Relaxed structures from a DFT study of an adlayer of NH2 on Rh(211)

They can include metastable forms and reference structures, such as a clean host or a free molecule. Learned potentials proposed many of the starting structures, and made any amorphous part.

A slab (H24N12Rh72), relaxed in rev-vdW-DF2 with the first 36 atoms held:
108
Lattice="10.4379 0 0 -2.0876 10.227 0 0 0 25" pbc="T T F"
Rh 9.394 0.852 6
Rh 7.307 2.557 6
Rh 5.219 4.261 6
Rh 3.131 5.966 6
Rh 1.044 7.67 6
Rh -1.044 9.375 6
Rh 3.479 0 6.778
Rh 1.392 1.704 6.778
Rh -0.696 3.409 6.778
Rh 7.654 5.114 6.778
Rh 5.567 6.818 6.778
Rh 3.479 8.523 6.778
Rh 5.915 0.852 7.556
Rh 3.827 2.557 7.556
Rh 1.74 4.261 7.556
Rh -0.348 5.966 7.556
Rh 8.002 7.67 7.556
Rh 5.915 9.375 7.556
Rh 0 0 8.334
Rh 8.35 1.704 8.334
Rh 6.263 3.409 8.334
Rh 4.175 5.114 8.334
Rh 2.088 6.818 8.334
Rh 0 8.523 8.334
Rh 2.436 0.852 9.112
Rh 0.348 2.557 9.112
Rh 8.698 4.261 9.112
Rh 6.611 5.966 9.112
Rh 4.523 7.67 9.112
Rh 2.436 9.375 9.112
Rh 6.959 0 9.89
Rh 4.871 1.704 9.89
Rh 2.783 3.409 9.89
Rh 0.696 5.114 9.89
Rh -1.392 6.818 9.89
Rh 6.959 8.523 9.89
Rh 9.384 0.844 10.619
Rh 7.315 2.553 10.63
Rh 5.225 4.25 10.605
Rh 3.129 5.962 10.62
Rh 1.037 7.668 10.635
Rh -1.032 9.353 10.659
Rh 1.372 1.718 11.418
Rh 5.587 6.8 11.424
Rh 9.739 3.417 11.496
Rh 7.66 5.104 11.504
Rh 3.485 8.522 11.455
Rh 1.399 10.217 11.465
Rh 3.83 2.564 12.184
Rh 1.734 4.27 12.247
Rh -0.355 5.959 12.225
Rh 5.923 9.363 12.219
Rh 5.907 0.851 12.254
Rh 8.017 7.67 12.252
Rh 8.315 1.636 12.927
Rh 6.226 3.384 12.888
Rh 4.175 5.098 12.898
Rh 2.108 6.804 12.921
Rh 8.342 10.218 12.892
Rh 0.013 8.538 13.05
Rh 2.44 0.933 13.679
Rh 4.528 7.63 13.672
Rh 0.302 2.434 13.896
Rh 8.59 4.119 13.932
Rh 6.539 5.939 13.884
Rh 2.414 9.374 13.924
Rh 4.868 1.894 14.561
Rh 2.878 3.562 14.582
Rh 0.761 5.204 14.553
Rh -1.342 6.805 14.594
Rh 7.134 8.696 14.591
Rh 6.994 0.116 14.653
N 0.82 8.582 14.927
N 1.171 1.129 15.311
N 7.167 4.675 15.331
N 9.441 2.907 15.369
N 5.181 6.614 15.361
H 1.046 7.678 15.361
H 0.494 0.367 15.462
H 6.392 4.026 15.524
H 8.897 2.075 15.619
H 2.959 6.038 15.552
H 0.429 9.246 15.606
N 2.417 5.182 15.717
H 4.736 5.755 15.705
N 3.403 9.319 15.747
N 6.471 1.722 15.804
H 7.162 2.474 15.796
N 8.389 8.049 16.037
N 3.717 2.515 16.145
N -0.411 5.778 16.136
H 3.573 8.374 16.111
N 6.273 9.811 16.053
H 1.352 1.634 16.186
H -0.545 3.301 16.203
H 7.464 5.139 16.2
H 5.625 7.101 16.151
H -1.385 8.734 16.421
H 8.958 0.304 16.477
H 2.907 9.874 16.457
H 3.18 1.754 16.574
H -1.002 5.076 16.594
H 2.271 5.035 16.724
H 6.261 1.472 16.78
H 7.939 7.588 16.84
H 5.832 9.297 16.829
H 4.195 3.042 16.884
H 0.01 6.357 16.872

A slab (H28N14Rh72), relaxed in rev-vdW-DF2 with the first 36 atoms held:
114
Lattice="10.4379 0 0 -2.0876 10.227 0 0 0 25" pbc="T T F"
Rh 9.394 0.852 6
Rh 7.307 2.557 6
Rh 5.219 4.261 6
Rh 3.131 5.966 6
Rh 1.044 7.67 6
Rh -1.044 9.375 6
Rh 3.479 0 6.778
Rh 1.392 1.704 6.778
Rh -0.696 3.409 6.778
Rh 7.654 5.114 6.778
Rh 5.567 6.818 6.778
Rh 3.479 8.523 6.778
Rh 5.915 0.852 7.556
Rh 3.827 2.557 7.556
Rh 1.74 4.261 7.556
Rh -0.348 5.966 7.556
Rh 8.002 7.67 7.556
Rh 5.915 9.375 7.556
Rh 0 0 8.334
Rh 8.35 1.704 8.334
Rh 6.263 3.409 8.334
Rh 4.175 5.114 8.334
Rh 2.088 6.818 8.334
Rh 0 8.523 8.334
Rh 2.436 0.852 9.112
Rh 0.348 2.557 9.112
Rh 8.698 4.261 9.112
Rh 6.611 5.966 9.112
Rh 4.523 7.67 9.112
Rh 2.436 9.375 9.112
Rh 6.959 0 9.89
Rh 4.871 1.704 9.89
Rh 2.783 3.409 9.89
Rh 0.696 5.114 9.89
Rh -1.392 6.818 9.89
Rh 6.959 8.523 9.89
Rh 9.4 0.835 10.634
Rh 7.315 2.545 10.614
Rh 5.204 4.265 10.615
Rh 3.138 5.949 10.634
Rh 1.053 7.659 10.614
Rh -1.059 9.379 10.616
Rh 7.684 5.097 11.415
Rh 1.421 10.21 11.415
Rh 1.385 1.717 11.467
Rh -0.678 3.404 11.504
Rh 5.56 6.83 11.467
Rh 3.497 8.517 11.504
Rh 3.834 2.573 12.193
Rh 1.748 4.261 12.243
Rh 8.01 7.686 12.193
Rh 5.923 9.374 12.243
Rh 5.936 0.858 12.274
Rh -0.327 5.971 12.274
Rh 8.363 1.674 12.895
Rh 6.227 3.408 12.866
Rh 2.101 6.788 12.895
Rh -0.036 8.522 12.866
Rh 0.006 0.002 12.978
Rh 4.181 5.115 12.977
Rh 2.482 0.844 13.636
Rh 6.657 5.957 13.636
Rh 0.329 2.517 13.928
Rh 8.563 4.194 13.857
Rh 4.505 7.63 13.929
Rh 2.301 9.307 13.856
Rh 7.059 0.087 14.579
Rh 4.858 1.825 14.551
Rh 0.796 5.199 14.578
Rh -1.405 6.938 14.55
N 4.013 4.801 14.979
N 8.189 9.915 14.979
H 7.249 2.572 15.101
H 0.987 7.684 15.098
N 9.387 3.065 15.33
Rh 2.689 3.359 15.282
H 4.942 4.551 15.328
N 7.221 4.839 15.344
N 3.125 8.18 15.33
Rh 6.864 8.473 15.282
H -1.321 9.664 15.328
N 0.958 9.952 15.343
H 10.006 0.571 15.421
H 3.742 5.685 15.421
N 6.641 1.839 15.48
N 0.378 6.953 15.479
H 8.846 2.274 15.704
H 6.658 4.059 15.703
H 2.584 7.39 15.706
H 0.395 9.172 15.702
N 1.277 2.001 15.754
N 5.452 7.115 15.754
H 1.626 1.053 15.915
H 5.801 6.166 15.915
H 3.596 0.111 16.116
H -0.708 3.643 16.108
H 7.771 5.225 16.117
H 3.468 8.76 16.107
N 4.069 2.383 16.403
N 1.599 4.635 16.415
N 8.245 7.497 16.403
N 5.774 9.748 16.415
H 6.633 1.833 16.509
H 0.37 6.947 16.508
H 0.68 2.261 16.552
H 4.855 7.374 16.552
H 8.389 0.264 16.895
H 2.127 5.378 16.895
H 4.689 2.981 16.965
H -1.573 8.096 16.964
H 3.632 1.721 17.059
H 1.029 4.178 17.142
H 7.809 6.835 17.059
H 5.204 9.292 17.142

A slab (H28N14Rh72), relaxed in rev-vdW-DF2 with the first 36 atoms held:
114
Lattice="10.4379 0 0 -2.0876 10.227 0 0 0 25" pbc="T T F"
Rh 9.394 0.852 6
Rh 7.307 2.557 6
Rh 5.219 4.261 6
Rh 3.131 5.966 6
Rh 1.044 7.67 6
Rh -1.044 9.375 6
Rh 3.479 0 6.778
Rh 1.392 1.704 6.778
Rh -0.696 3.409 6.778
Rh 7.654 5.114 6.778
Rh 5.567 6.818 6.778
Rh 3.479 8.523 6.778
Rh 5.915 0.852 7.556
Rh 3.827 2.557 7.556
Rh 1.74 4.261 7.556
Rh -0.348 5.966 7.556
Rh 8.002 7.67 7.556
Rh 5.915 9.375 7.556
Rh 0 0 8.334
Rh 8.35 1.704 8.334
Rh 6.263 3.409 8.334
Rh 4.175 5.114 8.334
Rh 2.088 6.818 8.334
Rh 0 8.523 8.334
Rh 2.436 0.852 9.112
Rh 0.348 2.557 9.112
Rh 8.698 4.261 9.112
Rh 6.611 5.966 9.112
Rh 4.523 7.67 9.112
Rh 2.436 9.375 9.112
Rh 6.959 0 9.89
Rh 4.871 1.704 9.89
Rh 2.783 3.409 9.89
Rh 0.696 5.114 9.89
Rh -1.392 6.818 9.89
Rh 6.959 8.523 9.89
Rh 9.403 0.835 10.635
Rh 7.315 2.546 10.608
Rh 5.203 4.259 10.616
Rh 3.142 5.937 10.633
Rh 1.05 7.658 10.615
Rh -1.057 9.382 10.625
Rh 7.676 5.098 11.417
Rh 3.512 8.498 11.43
Rh 1.41 10.219 11.424
Rh 1.385 1.709 11.498
Rh -0.682 3.404 11.49
Rh 5.563 6.825 11.468
Rh 3.814 2.557 12.222
Rh 1.743 4.258 12.238
Rh 8.016 7.688 12.186
Rh 5.929 9.374 12.246
Rh 5.942 0.865 12.253
Rh -0.325 5.976 12.273
Rh 8.365 1.685 12.891
Rh 6.223 3.406 12.87
Rh 2.114 6.794 12.892
Rh -0.004 8.525 12.887
Rh 0.009 -0.001 12.994
Rh 4.186 5.112 12.987
Rh 6.648 5.976 13.64
Rh 2.505 0.735 13.731
Rh 2.423 9.314 13.663
Rh 8.562 4.229 13.843
Rh 0.297 2.538 13.936
Rh 4.47 7.627 13.95
Rh 4.833 1.733 14.545
Rh -1.409 6.992 14.549
Rh 7.015 0.111 14.573
Rh 0.822 5.221 14.573
N 4.094 4.725 14.978
N 8.057 10.007 14.986
H 7.201 2.617 15.057
Rh 2.693 3.342 15.241
H 0.974 7.705 15.167
H 9.723 0.652 15.315
N 9.354 3.114 15.322
H 5.018 4.42 15.291
N 3.034 8.271 15.328
Rh 6.804 8.497 15.275
N 7.257 4.898 15.355
N 6.621 1.879 15.47
H 3.871 5.605 15.451
N 0.368 6.947 15.496
H 0.081 9.08 15.526
H -1.492 9.905 15.482
N 1.207 2.098 15.74
H 8.79 2.35 15.718
H 2.553 7.45 15.713
N 0.41 10.039 15.67
H 6.73 4.119 15.767
N 5.408 7.116 15.775
H 1.556 1.135 15.965
H 5.77 6.175 15.954
H 1.371 9.93 16.011
H -0.73 3.702 16.088
H 7.822 5.323 16.096
H 3.407 8.844 16.094
N 3.988 2.23 16.352
N 1.685 4.676 16.383
N 8.244 7.596 16.387
N 5.703 9.752 16.419
H 6.629 1.889 16.499
H 0.638 2.44 16.525
H 0.33 6.929 16.523
H 4.805 7.386 16.565
H 2.25 5.412 16.825
H 8.322 0.255 16.912
H 3.492 1.504 16.88
H -1.581 8.236 16.908
H 4.595 2.75 16.999
H 1.121 4.257 17.137
H 7.854 6.936 17.072
H 5.129 9.284 17.134

A slab (H28N14Rh72), relaxed in rev-vdW-DF2 with the first 36 atoms held:
114
Lattice="10.4379 0 0 -2.0876 10.227 0 0 0 25" pbc="T T F"
Rh 9.394 0.852 6
Rh 7.307 2.557 6
Rh 5.219 4.261 6
Rh 3.131 5.966 6
Rh 1.044 7.67 6
Rh -1.044 9.375 6
Rh 3.479 0 6.778
Rh 1.392 1.704 6.778
Rh -0.696 3.409 6.778
Rh 7.654 5.114 6.778
Rh 5.567 6.818 6.778
Rh 3.479 8.523 6.778
Rh 5.915 0.852 7.556
Rh 3.827 2.557 7.556
Rh 1.74 4.261 7.556
Rh -0.348 5.966 7.556
Rh 8.002 7.67 7.556
Rh 5.915 9.375 7.556
Rh 0 0 8.334
Rh 8.35 1.704 8.334
Rh 6.263 3.409 8.334
Rh 4.175 5.114 8.334
Rh 2.088 6.818 8.334
Rh 0 8.523 8.334
Rh 2.436 0.852 9.112
Rh 0.348 2.557 9.112
Rh 8.698 4.261 9.112
Rh 6.611 5.966 9.112
Rh 4.523 7.67 9.112
Rh 2.436 9.375 9.112
Rh 6.959 0 9.89
Rh 4.871 1.704 9.89
Rh 2.783 3.409 9.89
Rh 0.696 5.114 9.89
Rh -1.392 6.818 9.89
Rh 6.959 8.523 9.89
Rh 9.397 0.836 10.639
Rh 7.322 2.538 10.615
Rh 5.214 4.258 10.609
Rh 3.126 5.947 10.639
Rh 1.048 7.65 10.627
Rh -1.054 9.372 10.62
Rh 1.406 1.699 11.429
Rh 7.686 5.084 11.416
Rh 5.552 6.839 11.44
Rh 1.425 10.204 11.416
Rh -0.688 3.402 11.496
Rh 3.497 8.519 11.505
Rh 3.849 2.565 12.191
Rh 1.746 4.258 12.235
Rh 8.005 7.683 12.185
Rh 5.943 0.85 12.278
Rh -0.332 5.963 12.283
Rh 5.927 9.369 12.261
Rh 6.261 3.394 12.853
Rh 4.188 5.102 12.926
Rh 2.077 6.758 12.922
Rh -0.039 8.515 12.874
Rh 0.015 0.009 12.978
Rh 8.387 1.69 12.951
Rh 6.618 5.978 13.609
Rh 2.495 0.873 13.652
Rh 0.38 2.524 13.75
Rh 8.6 4.23 13.935
Rh 4.456 7.611 13.949
Rh 2.282 9.29 13.866
Rh 8.96 7.011 14.531
Rh 7.007 0.077 14.595
Rh 4.925 1.798 14.571
Rh 0.77 5.161 14.674
N 3.994 4.685 14.888
N 8.081 9.925 14.97
H 7.495 2.456 15.223
Rh 2.633 3.267 15.235
N 7.038 4.731 15.224
H 0.925 7.659 15.232
H 9.85 0.598 15.347
H 4.911 4.456 15.272
H 3.701 5.574 15.307
N 3.061 8.143 15.342
Rh 6.781 8.454 15.289
N 0.897 9.962 15.315
H 6.481 3.888 15.417
H -1.442 9.714 15.378
N 6.721 1.842 15.531
N 0.275 6.936 15.544
H 0.283 9.201 15.626
N -0.815 4.244 15.714
H 2.525 7.342 15.699
N 1.051 2.074 15.756
N 5.381 7.071 15.767
H 5.703 6.111 15.904
H 1.33 1.115 15.974
H 3.496 0.105 16.121
H 7.418 5.069 16.118
H 3.399 8.714 16.128
H 9.7 3.323 16.152
N 4.03 2.338 16.389
N 1.833 4.705 16.4
H 9.197 4.892 16.392
N 8.159 7.459 16.399
N 5.69 9.708 16.437
H 6.698 1.767 16.558
H 0.597 2.443 16.604
H 0.219 6.91 16.571
H 4.79 7.324 16.572
H 2.493 5.393 16.788
H 8.304 0.226 16.911
H 3.598 1.671 17.042
H 4.601 2.972 16.965
H 7.723 6.762 17.018
H 8.768 8.037 16.993
H 1.22 4.404 17.169
H 5.122 9.247 17.162

A slab (H28N14Rh72), relaxed in rev-vdW-DF2 with the first 36 atoms held:
114
Lattice="10.4379 0 0 -2.0876 10.227 0 0 0 25" pbc="T T F"
Rh 9.394 0.852 6
Rh 7.307 2.557 6
Rh 5.219 4.261 6
Rh 3.131 5.966 6
Rh 1.044 7.67 6
Rh -1.044 9.375 6
Rh 3.479 0 6.778
Rh 1.392 1.704 6.778
Rh -0.696 3.409 6.778
Rh 7.654 5.114 6.778
Rh 5.567 6.818 6.778
Rh 3.479 8.523 6.778
Rh 5.915 0.852 7.556
Rh 3.827 2.557 7.556
Rh 1.74 4.261 7.556
Rh -0.348 5.966 7.556
Rh 8.002 7.67 7.556
Rh 5.915 9.375 7.556
Rh 0 0 8.334
Rh 8.35 1.704 8.334
Rh 6.263 3.409 8.334
Rh 4.175 5.114 8.334
Rh 2.088 6.818 8.334
Rh 0 8.523 8.334
Rh 2.436 0.852 9.112
Rh 0.348 2.557 9.112
Rh 8.698 4.261 9.112
Rh 6.611 5.966 9.112
Rh 4.523 7.67 9.112
Rh 2.436 9.375 9.112
Rh 6.959 0 9.89
Rh 4.871 1.704 9.89
Rh 2.783 3.409 9.89
Rh 0.696 5.114 9.89
Rh -1.392 6.818 9.89
Rh 6.959 8.523 9.89
Rh 9.401 0.828 10.635
Rh 7.315 2.549 10.605
Rh 5.197 4.271 10.632
Rh 3.128 5.946 10.647
Rh 1.053 7.657 10.616
Rh -1.06 9.374 10.612
Rh 7.668 5.103 11.397
Rh 1.42 10.21 11.417
Rh 1.382 1.708 11.454
Rh -0.684 3.415 11.469
Rh 5.548 6.827 11.478
Rh 3.49 8.516 11.506
Rh 3.853 2.557 12.17
Rh 8.006 7.688 12.198
Rh 5.934 0.856 12.266
Rh 1.73 4.255 12.273
Rh -0.352 5.967 12.267
Rh 5.92 9.375 12.262
Rh 8.346 1.672 12.862
Rh 6.247 3.404 12.876
Rh 2.079 6.789 12.913
Rh -0.03 8.518 12.861
Rh 0.021 0.009 12.984
Rh 4.174 5.121 13.047
Rh 2.491 0.854 13.641
Rh 6.674 5.945 13.632
Rh 0.311 2.554 13.883
Rh 8.569 4.17 13.879
Rh 4.516 7.66 13.923
Rh 2.312 9.336 13.865
Rh 4.95 1.871 14.548
Rh -1.362 6.926 14.538
Rh 7.114 0.167 14.638
Rh 0.717 5.15 14.672
Rh 2.719 3.424 14.775
N 3.869 5.016 15.029
H 1.04 7.702 14.985
N 8.318 9.948 14.993
N 9.235 2.804 15.207
Rh 6.962 8.513 15.23
H 8.677 1.944 15.316
N 7.169 4.778 15.315
H -1.187 9.673 15.307
H 3.36 5.812 15.415
N 0.457 6.985 15.438
N 3.173 8.258 15.357
N 1 10.025 15.37
H 10.167 0.597 15.47
H 6.514 4.014 15.515
H 4.712 4.84 15.582
N 1.317 2.283 15.659
N 5.525 7.178 15.701
N 6.508 1.712 15.808
H 2.605 7.518 15.792
H 0.487 9.229 15.767
H 7.16 2.499 15.874
H 5.87 6.229 15.868
H 1.636 1.363 15.98
H 3.64 0.223 16.122
H 9.572 3.235 16.091
H 3.547 8.863 16.1
N 3.931 2.609 16.205
H 7.648 5.075 16.172
H 0.856 2.84 16.402
N 8.285 7.482 16.376
N 5.925 9.773 16.402
H 0.462 7.049 16.466
H 4.939 7.446 16.505
N 0.334 4.607 16.685
H 6.25 1.443 16.766
H 3.408 1.996 16.843
H 4.463 3.26 16.796
H 8.551 0.279 16.882
H 7.808 6.824 17.006
H -1.536 8.057 16.964
H -0.359 5.269 17.065
H 5.358 9.315 17.131
H 1.188 4.779 17.235

A slab (H32N16Rh72), relaxed in rev-vdW-DF2 with the first 36 atoms held:
120
Lattice="10.4379 0 0 -2.0876 10.227 0 0 0 25" pbc="T T F"
Rh 9.394 0.852 6
Rh 7.307 2.557 6
Rh 5.219 4.261 6
Rh 3.131 5.966 6
Rh 1.044 7.67 6
Rh -1.044 9.375 6
Rh 3.479 0 6.778
Rh 1.392 1.704 6.778
Rh -0.696 3.409 6.778
Rh 7.654 5.114 6.778
Rh 5.567 6.818 6.778
Rh 3.479 8.523 6.778
Rh 5.915 0.852 7.556
Rh 3.827 2.557 7.556
Rh 1.74 4.261 7.556
Rh -0.348 5.966 7.556
Rh 8.002 7.67 7.556
Rh 5.915 9.375 7.556
Rh 0 0 8.334
Rh 8.35 1.704 8.334
Rh 6.263 3.409 8.334
Rh 4.175 5.114 8.334
Rh 2.088 6.818 8.334
Rh 0 8.523 8.334
Rh 2.436 0.852 9.112
Rh 0.348 2.557 9.112
Rh 8.698 4.261 9.112
Rh 6.611 5.966 9.112
Rh 4.523 7.67 9.112
Rh 2.436 9.375 9.112
Rh 6.959 0 9.89
Rh 4.871 1.704 9.89
Rh 2.783 3.409 9.89
Rh 0.696 5.114 9.89
Rh -1.392 6.818 9.89
Rh 6.959 8.523 9.89
Rh 9.375 0.863 10.647
Rh 5.202 4.258 10.641
Rh 3.11 5.959 10.635
Rh 1.016 7.658 10.643
Rh -1.055 9.369 10.637
Rh 7.29 2.537 10.672
Rh 1.369 1.721 11.416
Rh 7.629 5.126 11.414
Rh 5.55 6.832 11.399
Rh 3.449 8.547 11.393
Rh 1.398 10.211 11.444
Rh 9.722 3.392 11.466
Rh 3.843 2.534 12.173
Rh 1.74 4.265 12.229
Rh 8.026 7.687 12.205
Rh 5.916 9.385 12.217
Rh 5.879 0.858 12.286
Rh -0.35 5.966 12.252
Rh 6.272 3.449 12.938
Rh 2.041 6.801 12.909
Rh 8.32 10.207 12.903
Rh 4.217 5.176 12.989
Rh 0.008 8.525 13
Rh 8.357 1.738 13.117
Rh 4.455 7.728 13.624
Rh 2.482 0.834 13.652
Rh 8.703 4.275 13.688
Rh 6.615 6.048 13.707
Rh 0.419 2.421 13.97
Rh 2.395 9.36 14.031
Rh 2.884 3.381 14.484
Rh 6.989 8.474 14.529
Rh 0.755 5.034 14.595
Rh 4.904 10.177 14.614
N 5.997 3.155 14.918
N 3.846 5.065 14.966
Rh 9.08 6.55 15.009
N -0.225 8.178 14.966
N 8.288 1.372 15.132
N 1.187 0.964 15.211
N 3.194 7.885 15.188
H 6.943 3.098 15.292
H 5.637 4.03 15.29
H 3.17 5.75 15.305
H 0.675 7.98 15.414
H 0.503 0.213 15.55
H 9.182 1.001 15.46
Rh 4.912 1.562 15.453
H -0.683 8.954 15.452
N 8.242 4.771 15.639
H 4.63 5.102 15.632
H 2.501 7.185 15.563
N 6.251 6.868 15.662
N 0.244 3.421 15.759
H 7.902 1.968 15.879
N 1.905 10.067 15.947
H 7.279 4.903 15.957
H 5.299 7.034 16.001
H 3.675 8.389 15.992
H 1.526 1.429 16.059
H -0.664 3.25 16.195
N 7.779 9.362 16.206
H 0.908 10.082 16.177
N 3.404 2.708 16.35
N 1.518 5.938 16.296
H 0.978 3.189 16.438
H 8.798 4.477 16.447
H 6.896 6.761 16.461
N 4.714 9.523 16.58
H 2.421 9.526 16.654
H 7.055 9.869 16.727
H 0.716 6.278 16.838
H 8.072 8.584 16.823
H 1.95 5.215 16.888
H 5.527 8.967 16.86
H 2.875 2.077 16.968
H 3.812 3.418 16.974
N 8.996 6.923 17.05
H 6.783 0.15 17.159
N 5.912 1.841 17.243
H -0.685 7.55 17.355
H 5.916 2.852 17.451
H 9.107 6.076 17.62
H 5.317 1.448 17.989

A slab (H32N16Rh72), relaxed in rev-vdW-DF2 with the first 36 atoms held:
120
Lattice="10.4379 0 0 -2.0876 10.227 0 0 0 25" pbc="T T F"
Rh 9.394 0.852 6
Rh 7.307 2.557 6
Rh 5.219 4.261 6
Rh 3.131 5.966 6
Rh 1.044 7.67 6
Rh -1.044 9.375 6
Rh 3.479 0 6.778
Rh 1.392 1.704 6.778
Rh -0.696 3.409 6.778
Rh 7.654 5.114 6.778
Rh 5.567 6.818 6.778
Rh 3.479 8.523 6.778
Rh 5.915 0.852 7.556
Rh 3.827 2.557 7.556
Rh 1.74 4.261 7.556
Rh -0.348 5.966 7.556
Rh 8.002 7.67 7.556
Rh 5.915 9.375 7.556
Rh 0 0 8.334
Rh 8.35 1.704 8.334
Rh 6.263 3.409 8.334
Rh 4.175 5.114 8.334
Rh 2.088 6.818 8.334
Rh 0 8.523 8.334
Rh 2.436 0.852 9.112
Rh 0.348 2.557 9.112
Rh 8.698 4.261 9.112
Rh 6.611 5.966 9.112
Rh 4.523 7.67 9.112
Rh 2.436 9.375 9.112
Rh 6.959 0 9.89
Rh 4.871 1.704 9.89
Rh 2.783 3.409 9.89
Rh 0.696 5.114 9.89
Rh -1.392 6.818 9.89
Rh 6.959 8.523 9.89
Rh 9.375 0.864 10.65
Rh 5.195 4.261 10.64
Rh 3.108 5.958 10.637
Rh 1.016 7.66 10.64
Rh -1.057 9.37 10.637
Rh 7.292 2.533 10.664
Rh 1.375 1.714 11.411
Rh 7.625 5.13 11.41
Rh 5.542 6.827 11.399
Rh 3.45 8.548 11.39
Rh 1.392 10.218 11.445
Rh 9.723 3.398 11.472
Rh 3.838 2.54 12.201
Rh 1.743 4.258 12.235
Rh -0.35 5.968 12.24
Rh 8.02 7.69 12.207
Rh 5.92 9.38 12.214
Rh 5.88 0.852 12.283
Rh 6.287 3.471 12.906
Rh 2.041 6.805 12.901
Rh 8.321 10.212 12.911
Rh 4.197 5.157 13.018
Rh -0.007 8.525 12.992
Rh 8.367 1.752 13.106
Rh 4.453 7.711 13.62
Rh 2.465 0.861 13.659
Rh 8.69 4.302 13.7
Rh 6.596 6.059 13.704
Rh 0.411 2.442 13.958
Rh 2.384 9.305 13.966
Rh 6.981 8.483 14.54
Rh 2.895 3.371 14.586
Rh 0.72 5.05 14.566
Rh 4.929 10.173 14.603
N 6.011 3.184 14.844
N 3.857 5.058 15.013
Rh 9.034 6.599 15.009
N -0.257 8.215 14.958
N 8.29 1.382 15.119
Rh 4.915 1.556 15.099
N 1.184 1.022 15.238
N 3.179 7.88 15.189
H 6.914 3.112 15.308
H 5.553 3.991 15.254
H 3.159 5.723 15.359
H 0.627 7.999 15.43
H -0.708 9.007 15.425
H 9.187 1.032 15.462
H 0.504 0.279 15.572
H 2.483 7.176 15.564
N 0.163 3.46 15.7
N 8.193 4.823 15.658
H 4.654 5.145 15.66
N 6.19 6.899 15.662
N 1.892 10.133 15.793
H 7.893 1.988 15.851
H 7.219 4.912 15.955
H 5.239 7.089 15.992
H 3.621 8.409 15.988
H 1.539 1.521 16.067
H 9.668 3.338 16.092
H 0.904 10.162 16.054
N 7.746 9.391 16.223
N 1.46 5.955 16.25
H 0.919 3.22 16.383
H 8.758 4.61 16.488
H 6.798 6.733 16.474
H 2.454 9.693 16.537
N 2.664 3.018 16.638
N 4.655 9.615 16.586
H 7.008 9.875 16.747
H 1.85 5.216 16.848
H 0.619 6.268 16.78
H 8.073 8.643 16.846
H 3.236 2.207 16.902
H 5.439 9.053 16.93
N 5.574 1.913 17.02
H 6.716 0.26 17.135
N -1.132 6.799 17.055
H 3.106 3.78 17.172
H 5.369 2.889 17.273
H -0.887 7.749 17.357
H 8.515 6.506 17.641
H 5.014 1.361 17.685

A slab (H32N16Rh72), relaxed in rev-vdW-DF2 with the first 36 atoms held:
120
Lattice="10.4379 0 0 -2.0876 10.227 0 0 0 25" pbc="T T F"
Rh 9.394 0.852 6
Rh 7.307 2.557 6
Rh 5.219 4.261 6
Rh 3.131 5.966 6
Rh 1.044 7.67 6
Rh -1.044 9.375 6
Rh 3.479 0 6.778
Rh 1.392 1.704 6.778
Rh -0.696 3.409 6.778
Rh 7.654 5.114 6.778
Rh 5.567 6.818 6.778
Rh 3.479 8.523 6.778
Rh 5.915 0.852 7.556
Rh 3.827 2.557 7.556
Rh 1.74 4.261 7.556
Rh -0.348 5.966 7.556
Rh 8.002 7.67 7.556
Rh 5.915 9.375 7.556
Rh 0 0 8.334
Rh 8.35 1.704 8.334
Rh 6.263 3.409 8.334
Rh 4.175 5.114 8.334
Rh 2.088 6.818 8.334
Rh 0 8.523 8.334
Rh 2.436 0.852 9.112
Rh 0.348 2.557 9.112
Rh 8.698 4.261 9.112
Rh 6.611 5.966 9.112
Rh 4.523 7.67 9.112
Rh 2.436 9.375 9.112
Rh 6.959 0 9.89
Rh 4.871 1.704 9.89
Rh 2.783 3.409 9.89
Rh 0.696 5.114 9.89
Rh -1.392 6.818 9.89
Rh 6.959 8.523 9.89
Rh 9.374 0.859 10.638
Rh 3.116 5.952 10.64
Rh 1.017 7.662 10.643
Rh -1.05 9.358 10.63
Rh 7.288 2.537 10.671
Rh 5.197 4.245 10.658
Rh 1.403 1.705 11.368
Rh 9.726 3.396 11.447
Rh 7.639 5.116 11.419
Rh 5.56 6.809 11.4
Rh 3.446 8.541 11.392
Rh 1.395 10.22 11.466
Rh 1.74 4.268 12.249
Rh 8.024 7.675 12.204
Rh 5.923 9.374 12.204
Rh 5.889 0.85 12.273
Rh 3.836 2.55 12.256
Rh -0.342 5.976 12.275
Rh 6.272 3.447 12.949
Rh 2.054 6.823 12.895
Rh 8.314 10.192 12.894
Rh 4.205 5.135 13.024
Rh 0.002 8.54 13.011
Rh 8.346 1.742 13.092
Rh 4.487 7.721 13.603
Rh 2.406 0.863 13.678
Rh 0.371 2.448 13.678
Rh 8.744 4.258 13.69
Rh 6.624 6.015 13.73
Rh 2.408 9.383 13.987
Rh 7.005 8.441 14.535
Rh 0.742 5.199 14.636
Rh 4.961 10.17 14.59
Rh 2.647 3.429 14.704
N 6.053 3.163 14.937
N 3.798 5.055 15.009
Rh 9.063 6.534 15.044
N -0.326 8.229 14.971
N 8.329 1.379 15.108
N 3.239 7.937 15.142
N 1.063 1.124 15.211
H 3.268 5.891 15.249
H 7.014 3.113 15.27
H 5.705 4.045 15.315
H 9.246 1.043 15.403
Rh 5.001 1.538 15.445
H -0.844 8.981 15.436
H 0.475 0.309 15.536
H 2.444 7.332 15.521
H 0.566 8.064 15.451
N 8.457 4.641 15.676
H 4.577 5.023 15.68
N 6.279 6.814 15.66
H 7.969 1.983 15.859
H 3.729 8.442 15.949
N 1.91 10.074 15.901
H 5.321 6.971 15.986
H 1.45 1.555 16.056
H 0.394 3.012 16.147
N 1.053 3.793 16.065
H 7.543 4.673 16.138
H 0.908 10.154 16.103
N 1.434 6.356 16.238
N 7.78 9.346 16.217
N 3.592 2.66 16.332
H 9.155 4.271 16.329
H 6.915 6.683 16.464
H 2.361 9.487 16.615
N 4.769 9.5 16.555
H 7.063 9.916 16.679
H 2.084 5.812 16.824
H 0.623 6.535 16.842
H 5.572 8.93 16.831
H 3.998 3.396 16.931
H 7.986 8.579 16.875
H 3.007 2.095 16.966
H 1.297 4.143 16.999
H 6.841 0.119 17.145
N 8.907 6.876 17.084
N 5.986 1.782 17.238
H -0.86 7.583 17.415
H 5.992 2.79 17.459
H 9.104 6.033 17.636
H 5.387 1.381 17.975
